Relaxed surfaces of ZnNi5Ge3 (P63/mcm)

Miller indices refer to the conventional cell with roughly a = 7.0 Å, c = 5.1 Å. A slab's termination, or an adsorbate's site, needn't be the most stable one. Unless it was free, the lattice is the bulk crystal's, which may come from another functional.

A (10-10) slab (12 Ge, 20 Ni and 4 Zn atoms), relaxed in r2SCAN:
36
Lattice="5.0604 0 0 0 7.001 0 0 0 24.5063" pbc="T T F"
Ge 3.795 1.508 6.895
Ge 1.265 5.493 6.895
Ni 1.265 0.933 7.085
Ni 3.795 6.068 7.085
Ni 0 3.501 7.479
Ni 2.53 3.501 7.479
Zn 0 0 8.994
Zn 2.53 0 8.994
Ge 1.265 2.482 9.163
Ge 3.795 4.519 9.163
Ni 3.795 2.129 9.403
Ni 1.265 4.872 9.403
Ni 1.265 0.98 10.957
Ni 3.795 6.021 10.957
Ni 0 3.501 11.311
Ni 2.53 3.501 11.311
Ge 3.795 1.317 11.537
Ge 1.265 5.684 11.537
Ge 1.265 2.184 12.969
Ge 3.795 4.817 12.969
Ni 0 0 13.195
Ni 2.53 0 13.195
Ni 3.795 2.52 13.549
Ni 1.265 4.481 13.549
Ni 1.265 1.372 15.104
Ni 3.795 5.629 15.104
Ge 3.795 1.018 15.344
Ge 1.265 5.983 15.344
Zn 0 3.501 15.512
Zn 2.53 3.501 15.512
Ni 0 0 17.027
Ni 2.53 0 17.027
Ni 3.795 2.567 17.421
Ni 1.265 4.434 17.421
Ge 1.265 1.993 17.611
Ge 3.795 5.008 17.611

A (11-22) slab (36 Ge, 60 Ni and 12 Zn atoms), relaxed in r2SCAN:
108
Lattice="8.6384 0 0 0 12.1262 0 0 0 25.2015" pbc="T T F"
Ge 8.348 0 7.041
Zn 1.5 6.063 6.975
Ge 7.942 3.864 7.112
Ge 7.942 8.262 7.112
Ge 2.309 0 7.154
Zn 5.655 0 7.198
Ni 3.856 1.692 7.274
Ni 3.856 10.434 7.274
Ge 3.066 3.835 7.432
Ge 3.066 8.291 7.432
Ni 1.115 2.067 7.527
Ni 3.838 6.063 7.508
Ni 1.115 10.059 7.527
Ni 5.509 3.933 7.707
Ni 5.509 8.194 7.707
Ni 7.905 6.063 7.843
Ni 7.207 1.898 8.031
Ni 7.207 10.228 8.031
Ni 1.085 4.346 8.728
Ni 1.085 7.78 8.728
Ge 5.754 6.063 8.819
Ni 3.861 0 9.038
Ge 5.173 2.108 9.197
Ge 5.173 10.018 9.197
Ni 1.221 0 9.391
Zn 7.106 0 9.46
Ni 2.713 2.393 9.526
Ni 2.713 9.733 9.526
Ni 7.214 4.164 9.571
Zn 2.723 6.063 9.586
Ni 7.214 7.962 9.571
Ge 0.282 2.329 9.738
Ge 0.282 9.797 9.738
Ni 4.495 4.302 9.999
Ni 4.495 7.825 9.999
Ge 0.075 6.063 10.104
Ni 6.918 1.89 10.926
Ni 6.918 10.236 10.926
Ge 2.904 0 11.074
Ni 6.675 6.063 11.284
Ge 2.566 3.877 11.38
Ge 2.566 8.249 11.38
Zn 8.544 0 11.525
Ni 4.277 1.968 11.539
Ni 4.277 10.158 11.539
Ni 8.523 3.999 11.73
Zn 4.261 6.063 11.691
Ni 8.523 8.127 11.73
Ni 1.521 1.825 11.794
Ge 6.047 3.852 11.826
Ge 6.047 8.275 11.826
Ni 1.521 10.302 11.794
Ni 1.772 6.063 11.882
Ge 5.98 0 12.06
Ge 8.46 6.063 13.141
Ni 4.029 0 13.319
Ge 8.392 2.212 13.376
Ni 4.281 4.238 13.407
Ni 4.281 7.888 13.407
Ge 8.392 9.915 13.376
Zn 1.541 0 13.511
Ni 5.917 2.064 13.471
Ni 5.917 10.062 13.471
Ni 1.524 4.095 13.663
Zn 5.896 6.063 13.677
Ni 1.524 8.031 13.663
Ge 3.235 2.186 13.821
Ge 3.235 9.94 13.821
Ni 7.764 0 13.917
Ge 2.897 6.063 14.127
Ni 7.522 4.173 14.275
Ni 7.522 7.953 14.275
Ge 5.727 0 15.098
Ni 1.307 1.762 15.203
Ni 1.307 10.365 15.203
Ge 5.519 3.734 15.463
Ge 5.519 8.392 15.463
Zn 3.078 0 15.615
Ni 7.226 1.899 15.631
Ni 7.226 10.227 15.631
Ni 3.089 3.67 15.675
Zn 7.333 6.063 15.741
Ni 3.089 8.456 15.675
Ni 4.581 6.063 15.81
Ge 0.629 3.955 16.005
Ge 0.629 8.171 16.005
Ni 1.94 6.063 16.163
Ge 0.047 0 16.382
Ni 4.716 1.717 16.473
Ni 4.716 10.409 16.473
Ni 7.233 4.165 17.17
Ni 7.233 7.961 17.17
Ni 6.535 0 17.358
Ni 0.292 2.131 17.494
Ni 0.292 9.996 17.494
Ni 1.964 0 17.693
Ni 4.687 3.996 17.674
Ni 4.687 8.13 17.674
Ge 2.735 2.228 17.769
Ge 2.735 9.898 17.769
Ni 1.945 4.371 17.928
Ni 1.945 7.755 17.928
Zn 0.146 6.063 18.004
Ge 3.492 6.063 18.047
Ge 6.498 2.199 18.089
Ge 6.498 9.928 18.089
Zn 4.301 0 18.226
Ge 6.092 6.063 18.161

A (0001) slab (36 Ge, 60 Ni and 12 Zn atoms), relaxed in r2SCAN with the first 42 atoms held:
108
Lattice="7.001 0 0 0 12.1262 0 0 0 29.1611" pbc="T T F"
Zn 0 0 12.05
Ni 3.501 2.021 12.05
Ni 0 4.042 12.05
Zn 3.501 6.063 12.05
Ni 0 8.084 12.05
Ni 3.501 10.105 12.05
Ge 2.577 0 13.315
Ni 4.887 0 13.315
Ni 1.057 1.831 13.315
Ge 5.713 2.232 13.315
Ge 2.212 3.831 13.315
Ni 4.558 4.232 13.315
Ni 1.386 6.063 13.315
Ge 6.077 6.063 13.315
Ni 4.558 7.894 13.315
Ge 2.212 8.295 13.315
Ge 5.713 9.895 13.315
Ni 1.057 10.295 13.315
Zn 0 0 14.581
Ni 3.501 2.021 14.581
Ni 0 4.042 14.581
Zn 3.501 6.063 14.581
Ni 0 8.084 14.581
Ni 3.501 10.105 14.581
Ni 2.114 0 15.846
Ge 4.424 0 15.846
Ni 5.944 1.831 15.846
Ge 1.288 2.232 15.846
Ge 4.789 3.831 15.846
Ni 2.443 4.232 15.846
Ge 0.924 6.063 15.846
Ni 5.615 6.063 15.846
Ni 2.443 7.894 15.846
Ge 4.789 8.295 15.846
Ge 1.288 9.895 15.846
Ni 5.944 10.295 15.846
Zn 0 0 17.111
Ni 3.501 2.021 17.111
Ni 0 4.042 17.111
Zn 3.501 6.063 17.111
Ni 0 8.084 17.111
Ni 3.501 10.105 17.111
Zn 6.991 0 7.115
Ni 6.933 4.026 7.313
Ge 5.768 6.063 7.324
Ni 6.933 8.101 7.313
Ge 5.649 2.167 7.954
Ge 5.649 9.959 7.954
Ge 2.483 0 8.104
Ge 2.185 3.924 8.082
Ge 2.185 8.202 8.082
Ni 4.801 0 8.347
Ni 4.566 4.199 8.339
Ni 4.566 7.928 8.339
Ni 1.037 1.884 8.421
Ni 0.958 6.063 8.442
Ni 1.037 10.242 8.421
Zn 3.279 6.063 9.225
Ni 3.491 2.048 9.446
Ni 3.491 10.078 9.446
Zn 6.926 0 9.588
Ni 0.053 3.949 9.658
Ni 5.657 6.063 9.748
Ni 0.053 8.177 9.658
Ni 2.118 0 10.671
Ge 4.411 0 10.733
Ge 4.807 3.957 10.711
Ge 4.807 8.169 10.711
Ni 5.875 1.874 10.803
Ge 1.301 2.226 10.782
Ni 2.447 4.266 10.797
Ge 0.783 6.063 10.805
Ni 2.447 7.86 10.797
Ge 1.301 9.9 10.782
Ni 5.875 10.252 10.803
Ge 2.718 0 18.356
Ni 1.053 1.797 18.365
Ge 5.695 2.106 18.45
Ge 2.2 3.837 18.379
Ni 4.626 4.189 18.358
Ge 6.091 6.063 18.428
Ni 4.626 7.937 18.358
Ge 2.2 8.289 18.379
Ge 5.695 10.02 18.45
Ni 1.053 10.329 18.365
Ni 1.383 6.063 18.49
Ni 4.844 0 19.413
Ni 3.447 2.114 19.503
Ni 3.447 10.012 19.503
Zn 3.576 6.063 19.573
Ni 0.01 4.015 19.715
Ni 0.01 8.111 19.715
Zn 0.221 0 19.936
Ni 2.543 0 20.719
Ni 2.463 4.179 20.74
Ni 2.463 7.947 20.74
Ni 5.935 1.864 20.822
Ni 5.701 6.063 20.814
Ni 5.935 10.262 20.822
Ge 1.315 2.139 21.079
Ge 1.018 6.063 21.057
Ge 1.315 9.987 21.079
Ge 4.852 3.896 21.208
Ge 4.852 8.23 21.208
Ge 4.733 0 21.837
Ni 3.569 2.038 21.848
Ni 3.569 10.089 21.848
Zn 3.51 6.063 22.046

A (10-12) slab (30 Ge, 50 Ni and 10 Zn atoms), relaxed in r2SCAN with the first 34 atoms held:
90
Lattice="7.001 0 0 0 13.1397 0 0 0 25.6551" pbc="T T F"
Ge 5.713 3.521 10.801
Ge 4.789 10.091 10.801
Ni 1.057 3.151 10.955
Ni 2.443 9.721 10.955
Ni 0 5.679 11.271
Ni 3.501 12.249 11.271
Ge 2.577 1.462 11.66
Ni 4.887 1.462 11.66
Ge 0.924 8.031 11.66
Ni 5.615 8.031 11.66
Ni 3.501 3.814 12.049
Ni 0 10.384 12.049
Ni 2.443 6.342 12.365
Ni 1.057 12.912 12.365
Ge 4.789 5.972 12.519
Ge 5.713 12.542 12.519
Zn 0 1.949 12.828
Zn 3.501 8.519 12.828
Ge 1.288 4.496 13.136
Ge 2.212 11.065 13.136
Ni 5.944 4.126 13.29
Ni 4.558 10.696 13.29
Ni 3.501 0.084 13.606
Ni 0 6.654 13.606
Ni 2.114 2.436 13.995
Ge 4.424 2.436 13.995
Ni 1.386 9.006 13.995
Ge 6.077 9.006 13.995
Ni 3.501 4.788 14.384
Ni 0 11.358 14.384
Ni 5.944 0.746 14.7
Ni 4.558 7.316 14.7
Ge 1.288 0.377 14.855
Ge 2.212 6.946 14.855
Ge 2.83 12.638 7.14
Zn 0.402 0.315 7.404
Ni 5.146 12.721 7.534
Ni 3.468 1.762 7.635
Ni 0.136 8.613 7.679
Ge 4.81 3.923 7.756
Ge 5.804 10.534 7.78
Zn 3.438 6.704 7.921
Ni 1.096 11.175 7.948
Ni 2.664 4.469 8.106
Ge 1.307 2.611 8.263
Ge 2.325 9.123 8.309
Ni 5.992 2.04 8.384
Ni 4.701 8.684 8.7
Ge 6.134 6.797 8.774
Ni 3.571 11.116 8.93
Ni 6.888 4.495 8.964
Ni 2.085 0.49 9.412
Ni 1.352 7.102 9.389
Ge 4.426 0.534 9.46
Ni 3.593 2.785 9.838
Ni 0.038 9.473 9.84
Ni 4.568 5.368 9.889
Ni 5.957 11.93 9.967
Ge 2.179 5.046 10.242
Ge 1.293 11.58 10.235
Zn 6.969 1.003 10.386
Zn 3.536 7.522 10.462
Zn 3.465 9.515 15.193
Zn 0.032 2.894 15.269
Ge 5.708 5.457 15.42
Ge 4.822 11.991 15.413
Ni 1.044 5.108 15.688
Ni 3.408 1.113 15.818
Ni 6.964 7.565 15.815
Ni 2.433 11.67 15.766
Ge 2.575 3.364 16.195
Ni 4.916 3.408 16.243
Ni 5.649 9.935 16.266
Ni 3.43 5.921 16.726
Ni 0.113 12.542 16.691
Ge 0.867 10.24 16.881
Ni 2.3 8.354 16.955
Ni 1.009 1.858 17.271
Ge 4.676 7.915 17.346
Ge 5.694 1.287 17.393
Ni 4.337 12.568 17.549
Ni 5.905 5.862 17.708
Zn 3.563 10.333 17.734
Ge 1.197 6.503 17.875
Ge 2.191 13.114 17.899
Ni 3.533 2.135 18.02
Ni 6.865 8.424 17.976
Ni 1.856 4.316 18.121
Zn 6.599 3.582 18.251
Ge 4.171 4.399 18.515
